Relaxed structures from a DFT study of the Σ43 (335)[1-10] symmetric tilt grain boundary in fcc Ag

They can include metastable forms and reference structures, such as a clean host or a free molecule. Learned potentials proposed many of the starting structures, and made any amorphous part.

One form of the boundary (Ag44), relaxed in r2SCAN:
{"group": "Cmc2_1", "cell": {"a": 2.903, "b": 19.034, "c": 27.787}, "sites": [["Ag", "4a", 0, 0.0123, 0.9576], ["Ag", "4a", 0, 0.0313, 0.7822], ["Ag", "4a", 0, 0.045, 0.1263], ["Ag", "4a", 0, 0.0877, 0.2201], ["Ag", "4a", 0, 0.0937, 0.5889], ["Ag", "4a", 0, 0.1079, 0.3994], ["Ag", "4a", 0, 0.146, 0.047], ["Ag", "4a", 0, 0.148, 0.8574], ["Ag", "4a", 0, 0.175, 0.6772], ["Ag", "4a", 0, 0.225, 0.3328], ["Ag", "4a", 0, 0.2364, 0.5097], ["Ag", "4a", 0, 0.2661, 0.922], ["Ag", "4a", 0, 0.2787, 0.0958], ["Ag", "4a", 0, 0.2863, 0.7434], ["Ag", "4a", 0, 0.3281, 0.645], ["Ag", "4a", 0, 0.3415, 0.2661], ["Ag", "4a", 0, 0.36, 0.4507], ["Ag", "4a", 0, 0.3887, 0.9924], ["Ag", "4a", 0, 0.4028, 0.8093], ["Ag", "4a", 0, 0.4546, 0.1908], ["Ag", "4a", 0, 0.479, 0.3711], ["Ag", "4a", 0, 0.4822, 0.5425]]}

One form of the boundary (Ag44), relaxed in r2SCAN:
{"group": "Cmc2_1", "cell": {"a": 2.903, "b": 19.034, "c": 27.787}, "sites": [["Ag", "4a", 0, 0.0122, 0.9578], ["Ag", "4a", 0, 0.0313, 0.7824], ["Ag", "4a", 0, 0.0451, 0.1265], ["Ag", "4a", 0, 0.0878, 0.2203], ["Ag", "4a", 0, 0.0936, 0.5892], ["Ag", "4a", 0, 0.108, 0.3997], ["Ag", "4a", 0, 0.1461, 0.0473], ["Ag", "4a", 0, 0.1479, 0.8576], ["Ag", "4a", 0, 0.1749, 0.6774], ["Ag", "4a", 0, 0.225, 0.3331], ["Ag", "4a", 0, 0.2364, 0.5099], ["Ag", "4a", 0, 0.2661, 0.9223], ["Ag", "4a", 0, 0.2788, 0.096], ["Ag", "4a", 0, 0.2863, 0.7436], ["Ag", "4a", 0, 0.3279, 0.6452], ["Ag", "4a", 0, 0.3416, 0.2663], ["Ag", "4a", 0, 0.3601, 0.451], ["Ag", "4a", 0, 0.3887, 0.9926], ["Ag", "4a", 0, 0.4027, 0.8096], ["Ag", "4a", 0, 0.4547, 0.1911], ["Ag", "4a", 0, 0.4791, 0.3713], ["Ag", "4a", 0, 0.4821, 0.5427]]}

One form of the boundary (Ag44), relaxed in r2SCAN:
{"group": "Cmc2_1", "cell": {"a": 2.903, "b": 19.034, "c": 27.812}, "sites": [["Ag", "4a", 0, 0.0348, 0.6503], ["Ag", "4a", 0, 0.0513, 0.8364], ["Ag", "4a", 0, 0.058, 0.4688], ["Ag", "4a", 0, 0.0736, 0.0184], ["Ag", "4a", 0, 0.0817, 0.2931], ["Ag", "4a", 0, 0.0989, 0.1967], ["Ag", "4a", 0, 0.1551, 0.7132], ["Ag", "4a", 0, 0.1747, 0.534], ["Ag", "4a", 0, 0.181, 0.8906], ["Ag", "4a", 0, 0.1994, 0.3539], ["Ag", "4a", 0, 0.205, 0.0704], ["Ag", "4a", 0, 0.2827, 0.6598], ["Ag", "4a", 0, 0.2934, 0.7611], ["Ag", "4a", 0, 0.3068, 0.4807], ["Ag", "4a", 0, 0.313, 0.944], ["Ag", "4a", 0, 0.3288, 0.3002], ["Ag", "4a", 0, 0.3374, 0.1238], ["Ag", "4a", 0, 0.4153, 0.6081], ["Ag", "4a", 0, 0.4308, 0.88], ["Ag", "4a", 0, 0.4381, 0.4281], ["Ag", "4a", 0, 0.4538, 0.0587], ["Ag", "4a", 0, 0.4711, 0.243]]}

One form of the boundary (Ag40), relaxed in r2SCAN:
{"group": "Cmc2_1", "cell": {"a": 2.903, "b": 19.034, "c": 25.412}, "sites": [["Ag", "4a", 0, 0.0227, 0.9623], ["Ag", "4a", 0, 0.0255, 0.168], ["Ag", "4a", 0, 0.0502, 0.7667], ["Ag", "4a", 0, 0.0929, 0.388], ["Ag", "4a", 0, 0.1106, 0.5847], ["Ag", "4a", 0, 0.1413, 0.0298], ["Ag", "4a", 0, 0.1635, 0.8386], ["Ag", "4a", 0, 0.1637, 0.2146], ["Ag", "4a", 0, 0.209, 0.7324], ["Ag", "4a", 0, 0.21, 0.3175], ["Ag", "4a", 0, 0.231, 0.5183], ["Ag", "4a", 0, 0.2682, 0.1239], ["Ag", "4a", 0, 0.2796, 0.9169], ["Ag", "4a", 0, 0.348, 0.4352], ["Ag", "4a", 0, 0.3598, 0.6229], ["Ag", "4a", 0, 0.3962, 0.9873], ["Ag", "4a", 0, 0.3982, 0.1797], ["Ag", "4a", 0, 0.4215, 0.7876], ["Ag", "4a", 0, 0.4652, 0.3638], ["Ag", "4a", 0, 0.4852, 0.5631]]}

One form of the boundary (Ag40), relaxed in r2SCAN:
{"group": "Cmcm", "cell": {"a": 2.903, "b": 19.034, "c": 24.988}, "sites": [["Ag", "4c", 0, 0.1399, 0.25], ["Ag", "4c", 0, 0.4911, 0.75], ["Ag", "8f", 0, 0.016, 0.6458], ["Ag", "8f", 0, 0.0792, 0.0543], ["Ag", "8f", 0, 0.1554, 0.6003], ["Ag", "8f", 0, 0.217, 0.0952], ["Ag", "8f", 0, 0.2511, 0.6936], ["Ag", "8f", 0, 0.3138, 0.0029], ["Ag", "8f", 0, 0.3755, 0.196], ["Ag", "8f", 0, 0.3901, 0.6534], ["Ag", "8f", 0, 0.4521, 0.0452]]}

The cleaved cell (Ag44), relaxed in r2SCAN:
44
Lattice="2.9027 0 0 -1.4514 9.5172 0 0 0 40.7873" pbc="T T F"
Ag 0.001 6.381 6.99
Ag 1.452 8.781 7.451
Ag 1.452 1.658 8.05
Ag 0.001 4.066 8.625
Ag 1.452 6.486 9.399
Ag 0.001 8.946 9.921
Ag 0.001 1.892 10.54
Ag 1.452 4.302 11.201
Ag 0.001 6.732 11.907
Ag 1.452 9.17 12.362
Ag 1.452 2.106 13.064
Ag 0.001 4.512 13.72
Ag 1.452 6.921 14.501
Ag 0.001 9.354 14.769
Ag 0.001 2.221 15.641
Ag 1.452 4.602 16.189
Ag 1.452 9.329 17.135
Ag 0.001 6.889 17.19
Ag 1.452 1.975 18.332
Ag 0.001 4.398 18.599
Ag 0.001 8.852 19.461
Ag 1.452 6.427 19.96
Ag 1.452 3.464 20.832
Ag 0.001 1.003 21.299
Ag 0.001 8.004 22.074
Ag 1.452 5.601 22.693
Ag 0.001 3.163 23.293
Ag 1.452 0.736 23.861
Ag 1.452 7.819 24.569
Ag 0.001 5.382 25.194
Ag 1.452 2.951 25.793
Ag 0.001 0.528 26.394
Ag 0.001 7.61 27.066
Ag 1.452 5.176 27.695
Ag 0.001 2.742 28.294
Ag 1.452 0.303 28.915
Ag 1.452 7.379 29.581
Ag 0.001 4.965 30.201
Ag 1.452 2.514 30.782
Ag 0.001 0.051 31.396
Ag 0.001 7.141 32.15
Ag 1.452 4.725 32.682
Ag 0.001 2.339 33.272
Ag 0.001 9.463 33.797

The cleaved cell (Ag44), relaxed in r2SCAN:
44
Lattice="2.9027 0 0 -1.4514 9.5172 0 0 0 40.7873" pbc="T T F"
Ag 0.001 7.627 6.935
Ag 1.452 2.858 7.368
Ag 0.001 5.134 8.24
Ag 1.452 0.346 8.652
Ag 1.452 7.416 9.331
Ag 0.001 2.61 9.781
Ag 1.452 4.914 10.781
Ag 0.001 0.12 11.198
Ag 0.001 7.206 11.815
Ag 1.452 2.402 12.288
Ag 0.001 4.69 13.282
Ag 0.001 9.427 13.736
Ag 1.452 6.992 14.317
Ag 0.001 2.172 14.842
Ag 1.452 4.464 15.742
Ag 1.452 9.212 16.259
Ag 0.001 6.766 16.807
Ag 1.452 1.91 17.468
Ag 0.001 4.267 18.161
Ag 0.001 8.874 18.746
Ag 1.452 6.401 19.361
Ag 1.452 3.126 20.244
Ag 0.001 0.733 20.789
Ag 0.001 7.813 21.435
Ag 1.452 5.378 22.03
Ag 0.001 2.949 22.711
Ag 1.452 0.509 23.309
Ag 1.452 7.581 23.943
Ag 0.001 5.152 24.568
Ag 1.452 2.718 25.214
Ag 0.001 0.286 25.82
Ag 0.001 7.366 26.45
Ag 1.452 4.933 27.081
Ag 0.001 2.498 27.722
Ag 1.452 0.06 28.33
Ag 1.452 7.13 28.964
Ag 0.001 4.691 29.608
Ag 1.452 2.274 30.232
Ag 1.452 9.335 30.822
Ag 0.001 6.863 31.446
Ag 1.452 4.435 32.185
Ag 0.001 2.018 32.717
Ag 0.001 9.139 33.31
Ag 1.452 6.743 33.852
